Relaxed structures from a DFT study of SiCl3I adsorbed on Si/Ti-terminated C54-TiSi2(131) (axes a < b < c)

They can include metastable forms and reference structures, such as a clean host or a free molecule. Learned potentials proposed many of the starting structures, and made any amorphous part.

A slab (Cl3ISi49Ti24), relaxed in rev-vdW-DF2 with the first 36 atoms held:
77
Lattice="11.2998 0 0 -0.3276 9.7828 0 0 0 25" pbc="T T F"
Ti 2.534 0.134 6.02
Si -0.004 1.211 6
Si 8.731 2.317 6.04
Ti 6.192 3.394 6.02
Si 3.653 4.472 6
Si 1.088 5.578 6.04
Ti 9.849 6.655 6.02
Si 7.311 7.733 6
Si 4.746 8.839 6.04
Si 6.667 0.95 6.575
Si 4.103 2.057 6.615
Ti 1.564 3.134 6.596
Si 10.325 4.211 6.575
Si 7.76 5.317 6.615
Ti 5.221 6.395 6.596
Si 2.682 7.472 6.575
Si 0.117 8.578 6.615
Ti 8.879 9.656 6.596
Si 4.083 0.167 8.302
Si 1.518 1.274 8.342
Ti 10.279 2.351 8.322
Si 7.74 3.428 8.302
Si 5.175 4.535 8.342
Ti 2.636 5.612 8.322
Si 0.098 6.689 8.302
Si 8.832 7.796 8.342
Ti 6.294 8.873 8.322
Si 8.189 1.013 8.918
Ti 5.651 2.09 8.898
Si 3.112 3.168 8.878
Si 0.547 4.274 8.918
Ti 9.308 5.351 8.898
Si 6.769 6.428 8.878
Si 4.204 7.535 8.918
Ti 1.666 8.612 8.898
Si 10.427 9.69 8.878
Si 0.524 2.398 10.612
Si 4.182 5.633 10.599
Si 1.639 6.756 10.632
Si 7.801 8.924 10.594
Si 5.588 0.25 10.679
Ti 3.051 1.318 10.662
Si 9.241 3.516 10.677
Ti 6.708 4.592 10.662
Ti 10.36 7.884 10.771
Ti 9.733 1.04 11.232
Si 7.228 2.143 11.164
Si 4.647 3.218 11.19
Si 10.859 5.404 11.158
Ti 5.739 7.55 11.167
Si 3.238 8.644 11.183
Si 0.969 0.021 11.32
Ti 2.096 4.309 11.304
Si 8.242 6.533 11.29
Ti 7.089 0.289 12.875
Si 4.671 1.273 12.879
Ti 10.756 3.549 12.877
Si 8.309 4.556 12.853
Ti 3.178 6.736 12.88
Si 0.792 7.761 12.936
Si 1.982 2.424 13.016
Si 5.697 5.714 12.964
Si 9.087 8.959 12.976
Ti 6.227 3.227 13.431
Si 3.778 4.142 13.391
Si 0.983 5.412 13.438
Si 11.201 1.188 13.503
Si 8.697 2.12 13.516
Si 7.099 7.615 13.54
Si 4.758 8.583 13.468
Ti 9.84 6.561 13.592
Ti 2.255 9.764 13.652
Si 10.865 8.943 14.663
I 2.75 5.668 15.581
Cl 9.589 6.046 15.777
Cl 2.923 0.211 15.859
Cl 10.662 9.148 16.703

A slab (Cl3ISi49Ti24), relaxed in rev-vdW-DF2 with the first 36 atoms held:
77
Lattice="11.2998 0 0 -0.3276 9.7828 0 0 0 25" pbc="T T F"
Ti 2.534 0.134 6.02
Si -0.004 1.211 6
Si 8.731 2.317 6.04
Ti 6.192 3.394 6.02
Si 3.653 4.472 6
Si 1.088 5.578 6.04
Ti 9.849 6.655 6.02
Si 7.311 7.733 6
Si 4.746 8.839 6.04
Si 6.667 0.95 6.575
Si 4.103 2.057 6.615
Ti 1.564 3.134 6.596
Si 10.325 4.211 6.575
Si 7.76 5.317 6.615
Ti 5.221 6.395 6.596
Si 2.682 7.472 6.575
Si 0.117 8.578 6.615
Ti 8.879 9.656 6.596
Si 4.083 0.167 8.302
Si 1.518 1.274 8.342
Ti 10.279 2.351 8.322
Si 7.74 3.428 8.302
Si 5.175 4.535 8.342
Ti 2.636 5.612 8.322
Si 0.098 6.689 8.302
Si 8.832 7.796 8.342
Ti 6.294 8.873 8.322
Si 8.189 1.013 8.918
Ti 5.651 2.09 8.898
Si 3.112 3.168 8.878
Si 0.547 4.274 8.918
Ti 9.308 5.351 8.898
Si 6.769 6.428 8.878
Si 4.204 7.535 8.918
Ti 1.666 8.612 8.898
Si 10.427 9.69 8.878
Si 0.516 2.381 10.611
Si 7.844 8.916 10.633
Si 5.599 0.246 10.672
Ti 3.05 1.312 10.678
Si 9.243 3.522 10.684
Ti 6.704 4.598 10.674
Si 4.163 5.663 10.664
Si 1.617 6.784 10.714
Ti 10.371 7.854 10.659
Ti 5.767 7.556 11.148
Ti 9.729 1.051 11.199
Si 7.219 2.155 11.175
Ti 2.094 4.287 11.185
Si 10.883 5.406 11.187
Si 3.23 8.643 11.229
Si 0.946 0.003 11.299
Si 4.608 3.263 11.269
Si 8.28 6.521 11.273
Si 4.7 1.286 12.85
Ti 7.138 0.29 12.879
Si 1.943 2.459 12.927
Ti 10.772 3.51 12.876
Si 8.327 4.553 12.896
Si 0.66 7.851 12.898
Si 5.646 5.757 12.962
Si 9.312 9.002 12.966
Ti 3.122 6.818 13.069
Ti 6.191 3.277 13.448
Si 3.641 4.234 13.425
Si 1.026 5.356 13.412
Si 7.244 7.588 13.441
Si 4.837 8.616 13.448
Si 11.215 1.037 13.523
Si 8.73 2.111 13.531
Ti 9.849 6.536 13.539
Ti 2.528 0.034 13.599
Cl 3.511 0.583 15.793
Cl 2.826 6.862 15.802
Si 1.508 8.631 15.886
I 10.194 7.017 16.13
Cl 1.263 8.928 17.938

A slab (Cl3ISi49Ti24), relaxed in rev-vdW-DF2 with the first 36 atoms held:
77
Lattice="11.2998 0 0 -0.3276 9.7828 0 0 0 25" pbc="T T F"
Ti 2.534 0.134 6.02
Si -0.004 1.211 6
Si 8.731 2.317 6.04
Ti 6.192 3.394 6.02
Si 3.653 4.472 6
Si 1.088 5.578 6.04
Ti 9.849 6.655 6.02
Si 7.311 7.733 6
Si 4.746 8.839 6.04
Si 6.667 0.95 6.575
Si 4.103 2.057 6.615
Ti 1.564 3.134 6.596
Si 10.325 4.211 6.575
Si 7.76 5.317 6.615
Ti 5.221 6.395 6.596
Si 2.682 7.472 6.575
Si 0.117 8.578 6.615
Ti 8.879 9.656 6.596
Si 4.083 0.167 8.302
Si 1.518 1.274 8.342
Ti 10.279 2.351 8.322
Si 7.74 3.428 8.302
Si 5.175 4.535 8.342
Ti 2.636 5.612 8.322
Si 0.098 6.689 8.302
Si 8.832 7.796 8.342
Ti 6.294 8.873 8.322
Si 8.189 1.013 8.918
Ti 5.651 2.09 8.898
Si 3.112 3.168 8.878
Si 0.547 4.274 8.918
Ti 9.308 5.351 8.898
Si 6.769 6.428 8.878
Si 4.204 7.535 8.918
Ti 1.666 8.612 8.898
Si 10.427 9.69 8.878
Ti 3.072 1.298 10.623
Si 0.513 2.361 10.61
Si 4.156 5.653 10.62
Si 7.849 8.941 10.633
Si 5.607 0.254 10.671
Si 9.252 3.502 10.674
Ti 6.702 4.599 10.654
Si 1.605 6.769 10.691
Ti 10.36 7.84 10.68
Si 7.19 2.158 11.2
Ti 2.072 4.286 11.203
Si 10.855 5.395 11.202
Ti 5.744 7.579 11.173
Si 3.256 8.643 11.161
Si 0.683 9.719 11.182
Si 4.594 3.265 11.283
Si 8.254 6.55 11.276
Ti 9.722 1.065 11.434
Si 8.292 4.567 12.803
Ti 7.153 0.277 12.902
Si 4.69 1.281 12.883
Si 2.099 2.393 12.854
Ti 10.843 3.498 12.913
Si 5.629 5.761 12.919
Ti 3.144 6.821 12.893
Si 0.659 7.799 12.991
Si 9.28 8.861 13.022
Si 0.184 0.879 13.393
Si 1.101 5.405 13.428
Ti 2.273 9.729 13.417
Ti 6.112 3.32 13.518
Si 3.58 4.34 13.451
Si 7.176 7.568 13.513
Si 4.795 8.632 13.528
Si 8.529 2.288 13.645
Ti 9.836 6.436 13.603
I 0.244 2.591 15.674
Si 8.632 3.373 15.874
Cl 6.362 3.877 15.866
Cl 9.317 5.598 15.916
Cl 8.67 2.882 17.909

A slab (Cl3ISi49Ti24), relaxed in rev-vdW-DF2 with the first 36 atoms held:
77
Lattice="11.2998 0 0 -0.3276 9.7828 0 0 0 25" pbc="T T F"
Ti 2.534 0.134 6.02
Si -0.004 1.211 6
Si 8.731 2.317 6.04
Ti 6.192 3.394 6.02
Si 3.653 4.472 6
Si 1.088 5.578 6.04
Ti 9.849 6.655 6.02
Si 7.311 7.733 6
Si 4.746 8.839 6.04
Si 6.667 0.95 6.575
Si 4.103 2.057 6.615
Ti 1.564 3.134 6.596
Si 10.325 4.211 6.575
Si 7.76 5.317 6.615
Ti 5.221 6.395 6.596
Si 2.682 7.472 6.575
Si 0.117 8.578 6.615
Ti 8.879 9.656 6.596
Si 4.083 0.167 8.302
Si 1.518 1.274 8.342
Ti 10.279 2.351 8.322
Si 7.74 3.428 8.302
Si 5.175 4.535 8.342
Ti 2.636 5.612 8.322
Si 0.098 6.689 8.302
Si 8.832 7.796 8.342
Ti 6.294 8.873 8.322
Si 8.189 1.013 8.918
Ti 5.651 2.09 8.898
Si 3.112 3.168 8.878
Si 0.547 4.274 8.918
Ti 9.308 5.351 8.898
Si 6.769 6.428 8.878
Si 4.204 7.535 8.918
Ti 1.666 8.612 8.898
Si 10.427 9.69 8.878
Si 0.529 2.381 10.644
Si 4.165 5.644 10.617
Ti 10.383 7.825 10.619
Si 7.821 8.934 10.605
Si 5.588 0.251 10.698
Ti 3.047 1.327 10.69
Si 9.251 3.518 10.692
Ti 6.696 4.592 10.682
Si 1.609 6.773 10.676
Si 7.191 2.128 11.144
Ti 5.755 7.554 11.146
Ti 2.08 4.303 11.235
Si 10.87 5.408 11.23
Si 8.286 6.526 11.242
Si 3.246 8.654 11.189
Si 0.642 9.746 11.232
Ti 9.735 1.056 11.251
Si 4.592 3.266 11.293
Si 9.302 8.909 12.777
Si 4.701 1.281 12.908
Ti 10.796 3.546 12.904
Si 5.574 5.756 12.945
Ti 3.129 6.793 12.889
Si 0.678 7.843 12.864
Ti 7.159 0.286 12.981
Si 2.007 2.472 13.022
Si 8.306 4.694 13.004
Si 8.619 2.328 13.309
Ti 6.179 3.314 13.437
Si 7.228 7.505 13.386
Si 11.247 0.987 13.52
Si 3.607 4.309 13.519
Si 1.085 5.38 13.544
Si 4.803 8.559 13.476
Ti 9.864 6.615 13.589
Ti 2.238 9.78 13.569
Si 10.148 0.097 15.48
Cl 7.973 0.131 15.619
Cl 10.155 7.7 15.878
I 2.75 0.046 16.172
Cl 10.595 0.887 17.341

A slab (Cl3ISi49Ti24), relaxed in rev-vdW-DF2 with the first 36 atoms held:
77
Lattice="11.2998 0 0 -0.3276 9.7828 0 0 0 25" pbc="T T F"
Ti 2.534 0.134 6.02
Si -0.004 1.211 6
Si 8.731 2.317 6.04
Ti 6.192 3.394 6.02
Si 3.653 4.472 6
Si 1.088 5.578 6.04
Ti 9.849 6.655 6.02
Si 7.311 7.733 6
Si 4.746 8.839 6.04
Si 6.667 0.95 6.575
Si 4.103 2.057 6.615
Ti 1.564 3.134 6.596
Si 10.325 4.211 6.575
Si 7.76 5.317 6.615
Ti 5.221 6.395 6.596
Si 2.682 7.472 6.575
Si 0.117 8.578 6.615
Ti 8.879 9.656 6.596
Si 4.083 0.167 8.302
Si 1.518 1.274 8.342
Ti 10.279 2.351 8.322
Si 7.74 3.428 8.302
Si 5.175 4.535 8.342
Ti 2.636 5.612 8.322
Si 0.098 6.689 8.302
Si 8.832 7.796 8.342
Ti 6.294 8.873 8.322
Si 8.189 1.013 8.918
Ti 5.651 2.09 8.898
Si 3.112 3.168 8.878
Si 0.547 4.274 8.918
Ti 9.308 5.351 8.898
Si 6.769 6.428 8.878
Si 4.204 7.535 8.918
Ti 1.666 8.612 8.898
Si 10.427 9.69 8.878
Ti 3.046 1.333 10.645
Si 0.534 2.393 10.636
Si 4.168 5.645 10.623
Si 5.62 0.242 10.677
Si 9.264 3.514 10.688
Ti 6.706 4.576 10.692
Si 1.605 6.783 10.686
Ti 10.351 7.859 10.665
Si 7.823 8.907 10.666
Ti 9.754 1.028 11.106
Si 7.232 2.119 11.204
Ti 2.083 4.304 11.223
Si 10.879 5.423 11.189
Ti 5.738 7.542 11.221
Si 3.243 8.679 11.21
Si 4.598 3.266 11.268
Si 8.261 6.513 11.3
Si 0.643 9.773 11.278
Si 4.586 1.28 12.773
Ti 10.825 3.56 12.881
Si 8.342 4.527 12.915
Ti 3.149 6.788 12.881
Si 0.679 7.798 12.873
Si 2.046 2.461 13.007
Si 5.627 5.697 12.991
Si 9.312 9.047 12.995
Ti 7.09 0.365 13.057
Si 11.256 1.065 13.388
Si 8.931 2.038 13.432
Ti 6.212 3.192 13.509
Si 3.593 4.339 13.518
Ti 9.84 6.546 13.468
Si 7.276 7.587 13.451
Si 4.707 8.647 13.523
Si 1.088 5.405 13.554
Ti 2.216 9.767 13.595
Cl 6.374 1.664 15.315
Si 3.645 0.611 15.878
I 0.932 9.052 16.131
Cl 3.264 2.368 16.933
Cl 4.424 9.208 17.193
